Relaxed surfaces of Ti3ON3 (I-43m)

Miller indices refer to the conventional cell with roughly a = 8.5 Å. A slab's termination, or an adsorbate's site, needn't be the most stable one. Unless it was free, the lattice is the bulk crystal's, which may come from another functional.

A (100) slab with F added as an adsorbate (FN36O12Ti36), relaxed in r2SCAN with the first 42 atoms held:
85
Lattice="8.4173 0 0 0 8.4173 0 0 0 25.5492" pbc="T T F"
O 6.964 1.453 5.633
O 1.453 6.964 5.633
N 3.308 1.048 6.31
Ti 5.328 0.965 6.35
Ti 3.125 3.125 6.317
Ti 7.452 3.089 6.35
N 5.194 3.223 6.331
N 1.048 3.308 6.31
N 7.369 5.11 6.31
N 3.223 5.194 6.331
Ti 0.965 5.328 6.35
Ti 5.292 5.292 6.317
N 5.11 7.369 6.31
Ti 3.089 7.452 6.35
N 3.17 3.17 8.23
N 5.247 5.247 8.23
N 5.205 1.036 8.327
Ti 5.26 3.157 8.339
N 7.381 3.213 8.327
N 1.036 5.205 8.327
Ti 3.157 5.26 8.339
N 3.213 7.381 8.327
Ti 3.121 1.017 8.355
Ti 1.017 3.121 8.355
Ti 7.4 5.296 8.355
Ti 5.296 7.4 8.355
O 1.218 1.218 8.53
O 7.2 7.2 8.53
O 5.42 2.997 10.288
O 2.997 5.42 10.288
Ti 1.028 1.028 10.458
N 3.171 0.963 10.489
Ti 5.23 1.093 10.506
N 0.963 3.171 10.489
Ti 7.324 3.188 10.506
Ti 1.093 5.23 10.506
N 7.454 5.246 10.489
Ti 3.188 7.324 10.506
Ti 7.389 7.389 10.458
N 5.246 7.454 10.489
N 7.38 1.038 10.563
N 1.038 7.38 10.563
N 1.031 1.035 12.484
Ti 3.194 1.097 12.549
Ti 7.32 5.223 12.55
N 7.383 7.386 12.484
N 5.237 0.963 12.554
Ti 7.391 1.026 12.606
Ti 1.092 3.185 12.559
N 7.454 3.18 12.553
N 0.959 5.24 12.557
Ti 5.232 7.325 12.559
Ti 1.025 7.392 12.598
N 3.177 7.459 12.557
O 2.984 3.001 12.757
O 5.415 5.433 12.757
O 7.202 1.214 14.508
O 1.222 7.195 14.505
N 3.205 1.037 14.708
Ti 5.288 1.094 14.716
Ti 7.322 3.129 14.715
N 1.022 3.211 14.709
Ti 3.217 3.161 14.705
Ti 5.255 5.199 14.705
N 7.38 5.212 14.707
Ti 1.016 5.287 14.691
Ti 3.13 7.401 14.691
N 5.205 7.394 14.709
N 5.255 3.162 14.791
N 3.172 5.245 14.813
Ti 3.066 0.964 16.685
N 5.097 1.036 16.704
Ti 0.955 3.086 16.666
N 3.202 3.225 16.702
N 7.381 3.32 16.703
N 1.044 5.11 16.715
N 5.192 5.214 16.702
Ti 3.129 5.286 16.727
Ti 7.453 5.352 16.685
N 3.307 7.373 16.715
Ti 5.33 7.462 16.666
Ti 5.286 3.133 16.997
O 1.41 1.425 17.336
O 6.992 7.006 17.335
F 5.302 3.112 18.792
